Relaxed crystal structures

Sc3MgSi (P4/nmm), relaxed in r2SCAN:
{"group": "P4/nmm", "origin": 2, "cell": {"a": 4.48, "c": 11.277}, "sites": [["Sc", "2a", 0.75, 0.25, 0], ["Sc", "4f", 0.75, 0.25, 0.2896], ["Mg", "2c", 0.25, 0.25, 0.4963], ["Si", "2c", 0.25, 0.25, 0.8572]]}

Sc3MgSi (P4/nmm), relaxed in r2SCAN:
{"group": "P4/nmm", "origin": 2, "cell": {"a": 4.174, "c": 12.316}, "sites": [["Sc", "4f", 0.75, 0.25, 0.2913], ["Sc", "2c", 0.25, 0.25, 0.9129], ["Si", "2c", 0.25, 0.25, 0.1385], ["Mg", "2c", 0.25, 0.25, 0.4989]]}

Sc3MgSi (Cmcm), relaxed in r2SCAN:
{"group": "Cmcm", "cell": {"a": 4.032, "b": 10.383, "c": 10.495}, "sites": [["Mg", "4a", 0, 0, 0], ["Si", "4c", 0, 0.8892, 0.25], ["Sc", "4c", 0, 0.592, 0.25], ["Sc", "8f", 0, 0.3024, 0.1021]]}

Sc3MgSi (Cmce), relaxed in r2SCAN:
{"group": "Cmce", "cell": {"a": 5.663, "b": 19.707, "c": 7.915}, "sites": [["Sc", "8f", 0, 0.0753, 0.9379], ["Sc", "8f", 0, 0.1656, 0.6186], ["Sc", "8e", 0.25, 0.1889, 0.25], ["Si", "8f", 0, 0.2115, 0.9407], ["Mg", "8f", 0, 0.0401, 0.3426]]}

Sc3MgSi (Cmcm), relaxed in r2SCAN:
{"group": "Cmcm", "cell": {"a": 3.844, "b": 31.524, "c": 3.634}, "sites": [["Si", "4c", 0, 0.4752, 0.25], ["Sc", "4c", 0, 0.0462, 0.25], ["Sc", "4c", 0, 0.3887, 0.25], ["Mg", "4c", 0, 0.1657, 0.25], ["Sc", "4c", 0, 0.2796, 0.25]]}

Sc3MgSi (P4/nmm), relaxed in r2SCAN:
{"group": "P4/nmm", "origin": 2, "cell": {"a": 4.167, "c": 24.656}, "sites": [["Sc", "2a", 0.75, 0.25, 0], ["Si", "2c", 0.25, 0.25, 0.0797], ["Sc", "2c", 0.25, 0.25, 0.895], ["Sc", "2c", 0.25, 0.25, 0.1922], ["Si", "2c", 0.25, 0.25, 0.7822], ["Sc", "4f", 0.75, 0.25, 0.2951], ["Mg", "2c", 0.25, 0.25, 0.399], ["Mg", "2c", 0.25, 0.25, 0.602], ["Sc", "2b", 0.75, 0.25, 0.5]]}

Sc3MgSi (I4/mcm), relaxed in r2SCAN:
{"group": "I4/mcm", "cell": {"a": 10.806, "c": 14.802}, "sites": [["Sc", "32m", 0.064, 0.1923, 0.1224], ["Sc", "8h", 0.1705, 0.6705, 0], ["Sc", "8g", 0, 0.5, 0.1323], ["Mg", "16l", 0.1658, 0.6658, 0.2121], ["Si", "8h", 0.6261, 0.1261, 0], ["Si", "4c", 0, 0, 0], ["Si", "4a", 0, 0, 0.25]]}

Sc3MgSi (Cmce), relaxed in r2SCAN:
{"group": "Cmce", "cell": {"a": 21.352, "b": 6.465, "c": 6.457}, "sites": [["Si", "8d", 0.0649, 0, 0], ["Sc", "8f", 0, 0.1659, 0.3344], ["Sc", "16g", 0.1332, 0.3151, 0.1819], ["Mg", "8d", 0.2419, 0, 0]]}

Sc3MgSi (I4/mmm), relaxed in r2SCAN:
{"group": "I4/mmm", "cell": {"a": 4.185, "c": 24.568}, "sites": [["Mg", "2a", 0, 0, 0], ["Mg", "2b", 0, 0, 0.5], ["Sc", "8g", 0, 0.5, 0.1045], ["Si", "4e", 0, 0, 0.1802], ["Sc", "4e", 0, 0, 0.2933]]}

Sc3MgSi (Amm2), relaxed in r2SCAN:
{"group": "Amm2", "cell": {"a": 4.052, "b": 61.339, "c": 7.036}, "sites": [["Mg", "2b", 0.5, 0, 0.04], ["Mg", "2b", 0.5, 0, 0.5492], ["Sc", "4d", 0, 0.0265, 0.2969], ["Sc", "4d", 0, 0.0273, 0.7926], ["Mg", "4e", 0.5, 0.0547, 0.0426], ["Mg", "4e", 0.5, 0.0554, 0.5431], ["Mg", "4d", 0, 0.0832, 0.7608], ["Sc", "4d", 0, 0.0829, 0.298], ["Sc", "4e", 0.5, 0.1065, 0.0338], ["Sc", "4e", 0.5, 0.1218, 0.4916], ["Si", "4d", 0, 0.1288, 0.2279], ["Sc", "4d", 0, 0.1357, 0.8166], ["Sc", "4e", 0.5, 0.1556, 0.1047], ["Si", "4e", 0.5, 0.1635, 0.7125], ["Sc", "4d", 0, 0.1701, 0.4315], ["Sc", "4d", 0, 0.1918, 0.9287], ["Si", "4e", 0.5, 0.1979, 0.2121], ["Sc", "4e", 0.5, 0.2063, 0.6059], ["Sc", "4d", 0, 0.2244, 0.325], ["Si", "4d", 0, 0.2331, 0.7177], ["Sc", "4e", 0.5, 0.2389, 0.0007]]}

Sc3MgSi (P21/c), relaxed in r2SCAN:
{"group": "P2_1/c", "cell": {"a": 38.122, "b": 7.863, "c": 5.838, "beta": 92.71}, "sites": [["Sc", "4e", 0.0299, 0.2501, 0.0092], ["Sc", "4e", 0.0464, 0.6287, 0.2644], ["Sc", "4e", 0.0898, 0.5084, 0.7777], ["Sc", "4e", 0.1332, 0.6275, 0.2911], ["Sc", "4e", 0.1497, 0.2499, 0.5462], ["Sc", "4e", 0.2083, 0.7499, 0.0642], ["Sc", "4e", 0.2265, 0.1252, 0.32], ["Sc", "4e", 0.2677, 0.5245, 0.3322], ["Sc", "4e", 0.2983, 0.6095, 0.842], ["Sc", "4e", 0.351, 0.5817, 0.3606], ["Sc", "4e", 0.3761, 0.0788, 0.3683], ["Sc", "4e", 0.427, 0.1137, 0.8801], ["Mg", "4e", 0.3102, 0.2498, 0.0962], ["Mg", "4e", 0.4167, 0.7491, 0.633], ["Mg", "4e", 0.4602, 0.0262, 0.406], ["Mg", "4e", 0.4899, 0.6734, 0.4172], ["Si", "4e", 0.019, 0.553, 0.7558], ["Si", "4e", 0.0897, 0.1451, 0.7777], ["Si", "4e", 0.1607, 0.5518, 0.7994], ["Si", "4e", 0.1985, 0.0564, 0.8114]]}
